Relaxed point defects in CdZnTeSe (R3m)

Each is one defect in a periodic cell, named by the atoms that it adds and removes. Nearby atoms may have rearranged, and its site needn't be the most stable one. Unless it was free, the lattice is the bulk crystal's, which may come from another functional.

Zn in place of one Se atom (Cd12Se11Te12Zn13, charge +4), relaxed in r2SCAN:
48
Lattice="-8.6633 2.5009 -7.0633 -2.1658 -8.7531 -7.0633 -10.8291 1.2504 7.0633" pbc="T T T"
Zn -10.827 -3.538 -10.8
Te -13.057 -4.952 -9.907
Te -8.617 -4.971 -9.948
Zn -10.832 -6.251 -9.727
Cd -13.528 -4.716 -7.164
Cd -8.115 -4.687 -7.235
Cd -17.323 -5.041 -6.955
Cd -4.281 -4.986 -6.981
Cd -15.128 -1.24 -6.966
Cd -10.855 -1.224 -7.045
Cd -6.454 -1.215 -6.98
Cd -8.705 2.478 -7.02
Se -17.32 -2.502 -6.183
Se -15.185 -6.322 -6.067
Se -6.46 -6.298 -6.127
Se -12.964 -2.475 -6.065
Se -8.682 -2.447 -6.13
Se -10.843 1.242 -6.107
Zn -6.753 -6.073 -3.758
Zn -8.638 -2.801 -3.761
Zn -17.031 -2.332 -3.823
Zn -4.301 -2.477 -3.719
Zn -10.995 1.159 -3.717
Zn -6.313 1.157 -3.744
Zn -15.144 -6.214 -3.631
Zn -13.048 -2.526 -3.63
Zn -15.207 1.214 -3.626
Zn -10.829 -6.253 -2.969
Te -2.163 -3.672 -2.768
Te -8.649 -0.074 -2.837
Te -13.055 -0.037 -2.767
Te -4.266 -0.029 -2.77
Te -8.634 -7.548 -2.747
Te -15.171 -3.766 -2.741
Te -10.85 -3.702 -2.744
Te -6.441 -3.715 -2.742
Te -17.344 -0.003 -2.739
Cd -8.675 -0.613 -0.097
Cd -13.031 -0.028 0.018
Cd -4.323 -0.039 0.018
Cd -10.859 -3.735 0.116
Se -12.996 -5.037 0.939
Se -15.171 -1.259 0.939
Se -17.357 2.519 0.934
Se -10.896 -1.241 1.001
Se -6.453 -1.25 1
Zn -10.788 -1.257 3.44
Te -10.861 1.233 4.289

Zn in place of one Se atom (Cd12Se11Te12Zn13, charge -2), relaxed in r2SCAN:
48
Lattice="-8.6633 2.5009 -7.0633 -2.1658 -8.7531 -7.0633 -10.8291 1.2504 7.0633" pbc="T T T"
Zn -10.903 -3.839 -10.771
Te -8.583 -4.954 -10.101
Te -13.005 -5.019 -9.694
Cd -17.344 -4.973 -7.281
Cd -8.494 -4.897 -7.249
Cd -10.78 -1.248 -7.049
Cd -8.672 2.493 -7.023
Zn -10.518 -6.104 -6.611
Cd -12.819 -5.005 -6.38
Se -17.291 -2.485 -6.313
Se -15.26 -6.214 -6.196
Se -6.368 -6.218 -6.186
Se -13.007 -2.362 -6.154
Se -8.567 -2.402 -6.185
Se -10.823 1.254 -6.106
Zn -11.446 -6.604 -4.432
Zn -17.271 -2.465 -3.87
Zn -15.301 -6.265 -3.753
Zn -6.466 -6.336 -3.711
Zn -12.914 -2.457 -3.706
Zn -4.363 -2.514 -3.735
Zn -8.724 -2.426 -3.711
Zn -6.603 1.231 -3.704
Zn -15.082 1.298 -3.709
Zn -10.772 1.29 -3.629
Te -8.814 -7.421 -3.028
Te -10.833 -3.924 -3.023
Te -6.537 -3.771 -2.927
Te -15.144 -3.739 -2.901
Te -17.31 0.011 -2.901
Te -2.237 -3.826 -2.825
Te -12.97 0.014 -2.78
Te -4.422 -0.019 -2.827
Te -8.685 0.006 -2.638
Cd -10.813 -3.796 -0.214
Cd -15.078 -3.734 -0.066
Cd -6.466 -3.744 -0.134
Cd -17.271 0.071 -0.067
Cd -12.942 0.033 0.038
Cd -4.306 0.04 0.015
Cd -8.594 0.12 0.691
Se -12.957 -5 0.876
Se -10.86 -1.37 0.874
Se -6.38 -1.343 0.907
Se -15.141 -1.236 0.869
Se -17.3 2.538 0.879
Zn -10.921 -1.362 3.319
Te -11.052 1.126 4.266

Zn in place of one Se atom (Cd12Se11Te12Zn13, charge -4), relaxed in r2SCAN:
48
Lattice="-8.6633 2.5009 -7.0633 -2.1658 -8.7531 -7.0633 -10.8291 1.2504 7.0633" pbc="T T T"
Zn -10.842 -3.803 -10.823
Te -13.028 -5.02 -9.985
Te -8.581 -4.952 -10.048
Cd -8.797 -4.983 -7.188
Cd -12.624 -5.639 -7.099
Cd -17.219 -4.922 -6.951
Cd -10.919 -1.439 -7.003
Cd -8.849 2.386 -6.917
Cd -14.732 -1.006 -6.802
Se -6.439 -6.184 -6.242
Se -12.919 -2.95 -6.227
Se -17.114 -2.381 -6.226
Se -8.573 -2.398 -6.227
Se -11.06 1.127 -6.206
Se -15.176 -6.302 -6.089
Zn -10.466 -6.096 -5.812
Zn -6.493 -6.201 -3.786
Zn -12.906 -2.604 -3.811
Zn -17.25 -2.456 -3.807
Zn -8.63 -2.507 -3.77
Zn -10.86 1.22 -3.767
Zn -15.176 1.357 -3.818
Zn -15.181 -6.297 -3.668
Zn -4.379 -2.52 -3.713
Zn -6.555 1.257 -3.734
Zn -10.877 -6.355 -3.589
Te -13.059 -0.058 -2.903
Te -8.699 -0.021 -2.886
Te -15.129 -3.761 -2.839
Te -2.219 -3.807 -2.811
Te -6.496 -3.745 -2.76
Te -17.318 0.035 -2.849
Te -4.39 -0.009 -2.815
Te -8.569 -7.501 -2.684
Te -10.772 -3.732 -2.724
Cd -15.075 -3.783 0.006
Cd -13.02 0.001 -0.028
Cd -17.285 0.12 -0.011
Cd -9.107 0.562 0.046
Cd -10.708 -3.744 0.062
Cd -4.543 0.046 0.061
Se -6.843 -0.964 0.836
Se -12.922 -5.054 0.857
Se -15.186 -1.26 0.891
Se -17.323 2.604 0.88
Se -10.937 -1.301 0.975
Zn -10.896 -1.257 3.4
Te -10.92 1.187 4.404

Zn in place of one Se atom (Cd12Se11Te12Zn13, charge -3, atomic moments summing to 0.5 μB), loosely relaxed in r2SCAN:
48
Lattice="-8.6633 2.5009 -7.0633 -2.1658 -8.7531 -7.0633 -10.8291 1.2504 7.0633" pbc="T T T"
Zn -10.818 -3.811 -10.798
Te -13.022 -5.016 -10.012
Te -8.614 -4.966 -9.904
Cd -12.64 -5.572 -7.169
Cd -8.749 -4.815 -6.99
Cd -10.943 -1.382 -7.033
Cd -8.795 2.409 -7.029
Cd -17.24 -4.95 -6.922
Cd -14.87 -1.074 -6.856
Se -12.967 -2.858 -6.253
Se -6.468 -6.183 -6.234
Se -17.198 -2.42 -6.181
Se -8.592 -2.273 -6.167
Se -11 1.177 -6.229
Se -15.152 -6.302 -6.122
Zn -10.513 -6.14 -5.894
Zn -6.484 -6.207 -3.784
Zn -12.937 -2.586 -3.833
Zn -10.843 1.229 -3.786
Zn -15.169 1.297 -3.82
Zn -15.152 -6.299 -3.694
Zn -17.302 -2.495 -3.748
Zn -8.626 -2.458 -3.714
Zn -4.375 -2.515 -3.711
Zn -6.551 1.27 -3.681
Zn -10.667 -6.368 -3.576
Te -13.035 -0.059 -2.914
Te -17.325 0.022 -2.855
Te -15.133 -3.771 -2.844
Te -10.778 -3.765 -2.802
Te -6.504 -3.752 -2.77
Te -2.206 -3.795 -2.828
Te -8.705 0.016 -2.805
Te -4.365 -0.006 -2.822
Te -8.503 -7.566 -2.661
Cd -15.087 -3.788 -0.001
Cd -10.755 -3.799 -0.001
Cd -13.051 -0.002 -0.042
Cd -17.262 0.14 -0.024
Cd -4.524 0.035 0.052
Cd -9.164 0.467 0.128
Se -6.799 -1.04 0.837
Se -12.942 -5.071 0.874
Se -10.994 -1.363 0.94
Se -15.202 -1.27 0.89
Se -17.337 2.606 0.922
Zn -10.881 -1.259 3.368
Te -10.823 1.222 4.296

Zn in place of one Te atom (Cd12Se12Te11Zn13, charge +2), relaxed in r2SCAN:
48
Lattice="-8.6633 2.5009 -7.0633 -2.1658 -8.7531 -7.0633 -10.8291 1.2504 7.0633" pbc="T T T"
Zn -11.197 -3.539 -10.9
Te -13.021 -5.052 -9.866
Zn -9.7 -5.594 -9.397
Cd -17.268 -5.011 -7.069
Cd -12.994 -4.97 -7.007
Cd -10.848 -1.264 -7.041
Cd -8.659 -4.998 -6.866
Se -15.143 -6.262 -6.17
Se -6.467 -6.251 -6.183
Se -17.335 -2.506 -6.175
Se -8.647 -2.474 -6.183
Se -10.848 1.241 -6.182
Se -10.849 -6.264 -6.128
Se -13.01 -2.489 -6.149
Zn -16.837 -2.216 -3.875
Zn -6.494 0.837 -3.836
Zn -10.87 1.219 -3.762
Zn -15.14 -6.26 -3.747
Zn -10.831 -6.25 -3.651
Zn -6.526 -6.227 -3.726
Zn -12.96 -2.498 -3.707
Zn -8.649 -2.546 -3.726
Zn -4.315 -2.489 -3.712
Zn -15.138 1.273 -3.706
Te -6.474 -3.743 -2.851
Te -8.656 -7.497 -2.825
Te -15.121 -3.785 -2.801
Te -10.816 -3.748 -2.822
Te -2.144 -3.724 -2.803
Te -13.003 -0.009 -2.832
Te -8.711 -0.001 -2.803
Te -4.295 0.008 -2.807
Te -17.338 0.052 -2.799
Cd -15.122 -3.718 0.025
Cd -10.809 -3.699 -0.002
Cd -6.49 -3.749 -0.037
Cd -17.279 0.021 0.028
Cd -12.979 0.007 -0.016
Cd -4.357 -0.009 0.022
Cd -0.043 -0.023 -0.018
Cd -8.637 -0.016 0.058
Se -12.948 -5.029 0.899
Se -6.496 -1.272 0.914
Se -15.136 -1.236 0.915
Se -10.828 -1.233 0.898
Se -17.325 2.56 0.899
Zn -10.83 -1.232 3.322
Te -10.837 1.246 4.237

Zn in place of one Te atom (Cd12Se12Te11Zn13, charge +4), relaxed in r2SCAN:
48
Lattice="-8.6633 2.5009 -7.0633 -2.1658 -8.7531 -7.0633 -10.8291 1.2504 7.0633" pbc="T T T"
Zn -11.24 -3.396 -11.046
Te -12.965 -4.992 -9.896
Zn -11.29 -6.516 -8.629
Cd -17.252 -4.99 -7.085
Cd -10.812 -1.241 -7.081
Cd -13.114 -4.812 -6.896
Cd -8.524 -4.925 -6.48
Se -10.803 -6.24 -6.292
Se -10.796 1.266 -6.253
Se -15.139 -6.259 -6.198
Se -6.355 -6.262 -6.159
Se -17.33 -2.503 -6.201
Se -8.598 -2.378 -6.167
Se -12.975 -2.378 -6.138
Zn -6.395 0.729 -3.976
Zn -16.798 -2.197 -3.916
Zn -10.908 1.206 -3.876
Zn -15.114 -6.214 -3.779
Zn -8.61 -2.678 -3.755
Zn -6.624 -6.115 -3.746
Zn -12.956 -2.449 -3.701
Zn -4.22 -2.434 -3.727
Zn -15.102 1.259 -3.692
Zn -10.839 -6.249 -3.462
Te -8.634 -7.494 -2.855
Te -10.807 -3.721 -2.855
Te -15.092 -3.76 -2.845
Te -6.392 -3.688 -2.838
Te -2.083 -3.696 -2.82
Te -12.956 0.023 -2.822
Te -8.639 0.024 -2.833
Te -4.243 0.048 -2.82
Te -17.301 0.061 -2.841
Cd -6.509 -3.761 -0.035
Cd -15.074 -3.656 -0.046
Cd -10.783 -3.693 -0.019
Cd -17.194 0.026 -0.044
Cd -12.96 0.016 -0.031
Cd -4.312 0.004 -0.014
Cd -8.552 -0.204 0.166
Se -12.936 -5.004 0.81
Se -17.297 2.551 0.812
Se -6.378 -1.3 0.932
Se -15.095 -1.216 0.91
Se -10.819 -1.229 0.87
Zn -10.776 -1.229 3.29
Te -10.839 1.246 4.182
Cd -10.824 1.251 7.002

Zn in place of one Te atom (Cd12Se12Te11Zn13, charge -2), relaxed in r2SCAN:
48
Lattice="-8.6633 2.5009 -7.0633 -2.1658 -8.7531 -7.0633 -10.8291 1.2504 7.0633" pbc="T T T"
Cd -10.799 -6.234 -14.005
Zn -8.092 -7.022 -10.853
Zn -10.094 -3.485 -10.823
Te -12.76 -4.946 -9.878
Zn -8.93 -5.194 -9.476
Cd -17.329 -5.101 -7.154
Cd -12.981 -5.038 -7.083
Cd -8.789 -5.052 -7.01
Cd -10.82 -1.25 -7.016
Se -17.416 -2.556 -6.372
Se -15.16 -6.268 -6.124
Se -6.512 -6.257 -6.082
Se -13.03 -2.518 -6.147
Se -8.678 -2.498 -6.078
Se -10.834 1.252 -6.073
Se -10.926 -6.309 -5.974
Zn -18.43 -3.087 -4.217
Zn -13.175 -2.539 -3.678
Zn -4.365 -2.521 -3.733
Zn -15.27 1.118 -3.677
Zn -6.339 -6.332 -3.648
Zn -15.111 -6.216 -3.632
Zn -10.801 -6.234 -3.551
Zn -8.653 -2.332 -3.64
Zn -10.769 1.282 -3.593
Te -8.61 -7.594 -2.881
Te -15.432 -3.704 -2.922
Te -10.885 -3.659 -2.88
Te -17.416 -0.25 -2.925
Te -6.533 -3.776 -2.836
Te -2.182 -3.644 -2.79
Te -4.254 -0.069 -2.799
Te -13.005 -0.013 -2.806
Te -8.496 0.168 -2.816
Cd -15.229 -3.784 -0.118
Cd -10.92 -3.712 -0.089
Cd -17.38 -0.058 -0.121
Cd -6.499 -3.753 -0.009
Cd -13.014 -0.018 0.034
Cd -8.681 0.029 -0.018
Cd -4.33 0.019 0.042
Se -13.05 -4.94 0.901
Se -15.204 -1.282 0.878
Se -6.524 -1.273 0.916
Se -10.836 -1.247 0.942
Se -17.299 2.416 0.879
Zn -10.772 -1.217 3.436
Te -10.804 1.269 4.349

Zn in place of one Te atom (Cd12Se12Te11Zn13, charge -4), relaxed in r2SCAN:
48
Lattice="-8.6633 2.5009 -7.0633 -2.1658 -8.7531 -7.0633 -10.8291 1.2504 7.0633" pbc="T T T"
Zn -9.057 -6.834 -10.753
Zn -10.379 -4.404 -10.8
Te -12.988 -5.042 -9.85
Zn -8.325 -4.847 -9.709
Cd -8.714 -5.091 -7.298
Cd -10.708 -1.284 -7.173
Cd -17.413 -4.998 -7.027
Cd -12.996 -5.042 -7.045
Se -17.238 -2.444 -6.304
Se -12.93 -2.499 -6.184
Se -10.872 1.211 -6.16
Se -15.213 -6.255 -6.148
Se -6.461 -6.234 -6.06
Se -8.629 -2.529 -6.089
Se -10.889 -6.293 -6.044
Zn -17.507 -2.534 -3.823
Zn -15.318 -6.211 -3.658
Zn -12.945 -2.548 -3.72
Zn -8.607 -2.487 -3.674
Zn -10.869 1.227 -3.675
Zn -15.167 1.347 -3.724
Zn -10.961 -6.328 -3.627
Zn -6.418 -6.22 -3.642
Zn -4.042 -2.331 -3.557
Te -2.109 -4.079 -2.901
Te -15.138 -3.685 -2.91
Te -6.369 -3.677 -2.864
Te -17.259 0.039 -2.901
Te -4.586 0.214 -2.891
Te -8.673 -7.429 -2.808
Te -10.791 -3.794 -2.822
Te -13.042 -0.019 -2.845
Te -8.712 -0.014 -2.796
Cd -15.185 -3.733 -0.06
Cd -6.4 -3.692 -0.063
Cd -4.28 0.108 -0.105
Cd -10.863 -3.82 0.017
Cd -17.33 -0.036 -0.045
Cd -13.024 -0.016 0.003
Cd -8.694 0.014 0.012
Cd -0.024 -0.028 -0.03
Se -13.05 -5.038 0.86
Se -10.858 -1.293 0.914
Se -6.457 -1.191 0.878
Se -17.385 2.458 0.882
Se -15.152 -1.248 0.961
Zn -10.887 -1.385 3.404
Te -10.997 1.165 4.216

Zn in place of one Te atom (Cd12Se12Te11Zn13, charge -3, atomic moments summing to 0.5 μB), relaxed in r2SCAN:
48
Lattice="-8.6633 2.5009 -7.0633 -2.1658 -8.7531 -7.0633 -10.8291 1.2504 7.0633" pbc="T T T"
Zn -10.332 -4.378 -11.022
Zn -9.168 -6.908 -10.657
Te -12.888 -5.048 -9.862
Zn -8.399 -4.857 -9.73
Cd -8.529 -5.248 -7.292
Cd -10.718 -1.32 -7.172
Cd -12.957 -5.05 -7.049
Cd -17.401 -4.98 -6.997
Cd -6.521 -1.24 -7.033
Se -8.623 -2.614 -6.166
Se -12.953 -2.51 -6.185
Se -17.283 -2.437 -6.201
Se -10.836 1.174 -6.163
Se -10.817 -6.288 -6.087
Se -15.192 -6.237 -6.148
Se -6.383 -6.322 -6.016
Zn -8.631 -2.528 -3.751
Zn -10.895 -6.304 -3.665
Zn -15.312 -6.192 -3.656
Zn -13.009 -2.539 -3.722
Zn -17.594 -2.322 -3.702
Zn -10.875 1.226 -3.68
Zn -15.147 1.372 -3.716
Zn -6.358 -6.245 -3.587
Zn -4.143 -2.391 -3.589
Te -2.137 -3.997 -2.914
Te -10.822 -3.778 -2.855
Te -15.236 -3.647 -2.899
Te -4.537 0.143 -2.875
Te -8.635 -7.414 -2.779
Te -6.419 -3.703 -2.842
Te -8.753 -0.076 -2.801
Te -13.051 -0.012 -2.839
Te -17.283 0.169 -2.823
Cd -15.215 -3.713 -0.072
Cd -4.259 0.025 -0.096
Cd -10.828 -3.789 -0.026
Cd -6.447 -3.725 -0.027
Cd -13.022 0.005 0.006
Cd -8.688 0.001 0.017
Se -13.039 -5.03 0.746
Se -10.862 -1.281 0.91
Se -6.463 -1.21 0.893
Se -15.163 -1.239 0.952
Se -17.38 2.498 0.956
Zn -10.916 -1.313 3.395
Te -10.958 1.229 4.19
Cd -10.837 1.192 7

One interstitial Zn atom (Cd25Se25Te25Zn26, charge +2), relaxed in r2SCAN:
101
Lattice="-10.8291 -6.2522 7.0633 0 12.5044 7.0633 -10.8291 6.2522 -7.0633" pbc="T T T"
Cd -10.826 6.254 -7.047
Zn -13.007 4.997 -3.684
Zn -8.685 4.989 -3.716
Zn -10.853 8.744 -3.716
Te -8.668 7.501 -2.866
Te -15.163 3.75 -2.814
Te -10.834 3.751 -2.823
Te -6.494 3.783 -2.826
Te -12.999 7.5 -2.822
Te -10.802 11.243 -2.828
Cd -8.829 7.407 -0.1
Cd -17.323 0.005 0.007
Cd -12.99 -0.001 0.017
Cd -8.68 0.02 0.037
Cd -4.304 0.021 0.039
Cd -15.164 3.749 0.007
Cd -10.848 3.726 -0.007
Cd -6.496 3.659 -0.031
Cd -19.485 3.751 0.007
Cd -17.324 7.506 0.016
Cd -13.025 7.495 -0.007
Cd -15.152 11.226 0.039
Cd -10.912 11.304 -0.034
Cd -12.963 15.018 0.039
Se -17.325 2.501 0.915
Se -13.001 2.496 0.913
Se -8.667 2.529 0.937
Se -4.323 2.531 0.937
Se -15.166 6.247 0.913
Se -10.891 6.214 0.949
Se -12.97 9.983 0.937
Se -10.798 13.746 0.937
Se -6.494 6.356 0.954
Se -8.573 9.954 0.952
Zn -6.496 8.758 1.667
Zn -15.136 -1.263 3.349
Zn -17.328 2.503 3.347
Zn -12.97 2.491 3.348
Zn -19.494 6.284 3.348
Zn -15.159 6.28 3.347
Zn -10.815 -1.255 3.375
Zn -6.495 -1.238 3.397
Zn -8.656 2.487 3.387
Zn -4.338 2.49 3.386
Zn -10.838 6.248 3.397
Zn -2.153 6.252 3.398
Zn -17.324 10.019 3.376
Zn -13.004 10.017 3.387
Zn -15.149 13.752 3.398
Zn -10.843 13.757 3.387
Zn -6.492 13.771 3.399
Zn -6.495 6.169 3.483
Zn -8.736 10.051 3.482
Zn -4.252 10.054 3.485
Te -12.987 -2.499 4.242
Te -8.657 -2.498 4.248
Te -15.157 1.25 4.196
Te -10.826 1.246 4.24
Te -17.327 5.008 4.196
Te -13.017 4.989 4.236
Te -19.488 8.762 4.241
Te -15.163 8.758 4.24
Te -17.32 12.509 4.249
Te -6.495 1.257 4.258
Te -8.687 4.985 4.272
Te -4.302 4.987 4.273
Te -10.854 8.741 4.272
Te -2.132 8.743 4.274
Te -12.987 12.502 4.258
Te -8.66 12.541 4.273
Te -4.325 12.543 4.275
Te -6.493 8.757 4.355
Cd -14.991 1.159 6.962
Cd -12.906 5.053 7.03
Cd -17.32 5.196 6.961
Cd -12.972 -2.522 7.057
Cd -10.795 1.246 7.055
Cd -8.662 4.977 7.099
Cd -19.499 8.783 7.056
Cd -15.146 8.785 7.055
Cd -10.847 8.764 7.099
Cd -6.489 8.756 7.376
Se -10.82 -3.753 7.976
Se -12.929 -0.034 8.014
Se -8.654 -0.003 7.976
Se -15.244 3.703 8.018
Se -10.845 3.734 7.998
Se -6.493 3.746 7.994
Se -13.016 7.497 7.999
Se -8.694 7.482 8
Se -4.285 7.48 7.999
Se -17.321 7.577 8.014
Se -19.489 11.262 7.976
Se -15.157 11.262 7.976
Se -10.829 11.257 7.993
Se -6.492 11.302 7.999
Se -2.157 11.258 7.996
Zn -10.814 3.771 10.447
Zn -12.971 7.51 10.448
Zn -8.661 7.505 10.462
Te -10.825 6.255 11.32

Te in place of one Zn atom (Cd25Se25Te26Zn24, charge +2), relaxed in r2SCAN:
100
Lattice="-10.8291 -6.2522 7.0633 0 12.5044 7.0633 -10.8291 6.2522 -7.0633" pbc="T T T"
Cd -10.828 6.25 -7.041
Zn -13.013 4.992 -3.714
Zn -8.651 4.986 -3.722
Zn -10.837 8.772 -3.722
Te -10.831 3.743 -2.874
Te -13.004 7.505 -2.878
Te -8.664 7.501 -2.888
Te -15.161 3.748 -2.821
Te -6.502 3.745 -2.824
Te -10.834 11.252 -2.825
Cd -10.823 3.615 -0.081
Cd -13.106 7.57 -0.086
Cd -8.526 7.579 -0.102
Cd -17.331 -0.004 0.014
Cd -13.01 -0.011 0.017
Cd -4.323 -0.002 0.019
Cd -19.496 3.747 0.016
Cd -15.172 3.742 -0.008
Cd -6.478 3.736 -0.012
Cd -2.163 3.749 0.015
Cd -17.338 7.49 0.015
Cd -10.83 11.274 -0.016
Cd -12.991 15.009 0.018
Cd -8.663 15.005 0.013
Se -10.813 6.262 0.572
Se -17.324 2.499 0.898
Se -12.999 2.503 0.917
Se -8.649 2.496 0.913
Se -4.331 2.5 0.905
Se -15.156 6.241 0.916
Se -6.489 6.239 0.905
Se -12.987 10.011 0.91
Se -8.665 10.013 0.903
Se -10.827 13.75 0.905
Zn -13.004 2.378 3.341
Zn -8.666 2.378 3.336
Zn -17.326 2.501 3.33
Zn -4.34 2.506 3.339
Te -10.837 6.245 3.321
Zn -15.273 6.303 3.339
Zn -6.386 6.32 3.324
Zn -13.101 10.063 3.332
Zn -8.544 10.067 3.321
Zn -10.829 13.747 3.338
Zn -15.158 -1.28 3.368
Zn -10.828 -1.272 3.388
Zn -6.503 -1.272 3.371
Zn -19.515 6.267 3.368
Zn -2.153 6.269 3.369
Zn -17.337 10.009 3.388
Zn -4.309 10.014 3.399
Zn -15.18 13.757 3.37
Zn -6.474 13.755 3.367
Te -15.186 1.228 4.244
Te -6.482 1.238 4.248
Te -17.356 4.987 4.244
Te -4.315 4.995 4.246
Te -12.995 12.522 4.249
Te -8.661 12.522 4.246
Te -12.996 -2.501 4.255
Te -8.663 -2.501 4.256
Te -10.832 1.236 4.266
Te -19.487 8.749 4.254
Te -15.167 8.752 4.267
Te -6.485 8.758 4.271
Te -2.163 8.752 4.26
Te -17.323 12.499 4.254
Te -4.331 12.503 4.259
Te -13.228 4.868 4.382
Te -8.444 4.882 4.363
Te -10.821 8.984 4.351
Cd -15.134 1.241 7.071
Cd -10.824 1.221 7.099
Cd -17.315 5.024 7.069
Cd -4.333 5.022 7.072
Cd -15.181 8.766 7.098
Cd -6.469 8.764 7.103
Cd -8.642 12.485 7.074
Cd -13.006 4.989 7.269
Cd -8.651 4.993 7.257
Cd -10.827 8.755 7.257
Se -10.831 -3.752 7.969
Se -12.994 -0.007 7.988
Se -8.657 -0.009 7.989
Se -15.194 3.727 8.012
Se -10.825 3.724 8.009
Se -6.462 3.729 8.002
Se -17.33 7.501 7.987
Se -13.015 7.51 8.009
Se -8.639 7.511 8.007
Se -4.32 7.5 7.99
Se -19.491 11.247 7.969
Se -15.164 11.257 7.988
Se -10.827 11.283 7.998
Se -6.489 11.257 7.99
Se -2.165 11.251 7.975
Zn -10.824 3.749 10.473
Zn -12.993 7.503 10.473
Zn -8.66 7.502 10.471
Te -10.826 6.25 11.322

One interstitial Cd atom (Cd26Se25Te25Zn25, charge +2), relaxed in r2SCAN:
101
Lattice="-10.8291 -6.2522 7.0633 0 12.5044 7.0633 -10.8291 6.2522 -7.0633" pbc="T T T"
Cd -10.798 6.272 -7.021
Zn -12.98 4.985 -3.67
Zn -8.659 5.006 -3.682
Zn -10.809 8.745 -3.699
Te -15.165 3.766 -2.81
Te -10.822 3.757 -2.804
Te -6.492 3.759 -2.815
Te -12.966 7.487 -2.794
Te -8.656 7.505 -2.817
Te -10.811 11.247 -2.816
Cd -17.319 0.005 0.038
Cd -13.004 0.006 0.031
Cd -8.696 0.019 0.031
Cd -4.332 0.017 -0.003
Cd -19.482 3.75 0.021
Cd -15.16 3.743 0.032
Cd -10.839 3.747 0.022
Cd -6.516 3.75 0.002
Cd -17.319 7.472 0.036
Cd -12.996 7.468 0.036
Cd -8.676 7.49 0
Cd -10.819 11.25 -0.002
Cd -8.635 15.024 0.04
Cd -15.157 11.103 0.12
Cd -12.853 15.093 0.096
Se -17.326 2.501 0.918
Se -12.997 2.499 0.918
Se -8.667 2.51 0.923
Se -4.331 2.517 0.908
Se -15.159 6.241 0.929
Se -10.823 6.244 0.924
Se -6.49 6.258 0.896
Se -12.952 9.976 0.942
Se -8.651 9.999 0.907
Se -10.79 13.734 0.938
Zn -4.33 2.249 3.307
Zn -6.573 6.211 3.307
Zn -2.091 6.21 3.301
Zn -8.88 10.139 3.306
Zn -4.336 10.096 3.299
Zn -6.516 -1.259 3.393
Zn -15.16 -1.244 3.366
Zn -10.835 -1.245 3.373
Zn -17.325 2.502 3.365
Zn -12.999 2.499 3.364
Zn -8.684 2.491 3.36
Zn -19.475 6.246 3.359
Zn -15.162 6.247 3.376
Zn -10.85 6.245 3.362
Zn -17.304 9.997 3.396
Zn -13.016 9.995 3.395
Zn -10.842 13.781 3.39
Zn -6.498 13.782 3.36
Zn -15.166 13.753 3.547
Te -12.998 -2.494 4.244
Te -15.163 1.253 4.228
Te -10.836 1.251 4.244
Te -4.331 4.901 4.219
Te -17.327 4.998 4.242
Te -12.998 4.995 4.243
Te -8.683 4.991 4.247
Te -6.582 8.807 4.219
Te -2.084 8.806 4.209
Te -4.334 12.529 4.245
Te -8.674 -2.492 4.259
Te -6.526 1.24 4.268
Te -19.465 8.739 4.272
Te -15.162 8.741 4.257
Te -10.853 8.739 4.266
Te -17.343 12.499 4.258
Te -12.985 12.496 4.254
Te -8.665 12.546 4.265
Cd -4.33 7.501 5.307
Cd -15.16 1.254 7.036
Cd -12.975 -2.504 7.061
Cd -10.812 1.241 7.061
Cd -17.323 5.023 7.058
Cd -12.997 5.024 7.06
Cd -8.668 5.001 7.06
Cd -15.16 8.765 7.082
Cd -10.854 8.776 7.095
Cd -6.626 8.835 7.183
Se -10.824 -3.739 7.989
Se -12.998 0.005 7.954
Se -8.665 -0.004 7.985
Se -15.16 3.749 7.952
Se -10.837 3.749 7.972
Se -6.535 3.728 8.007
Se -17.316 7.503 7.985
Se -13.002 7.505 7.983
Se -8.703 7.484 8.005
Se -4.326 7.507 7.986
Se -19.485 11.259 7.996
Se -15.161 11.255 7.983
Se -10.838 11.261 7.99
Se -6.501 11.309 8.003
Se -2.166 11.305 8.004
Zn -10.592 3.897 10.368
Zn -12.999 7.529 10.42
Zn -8.661 7.532 10.457
Te -10.834 6.294 11.337
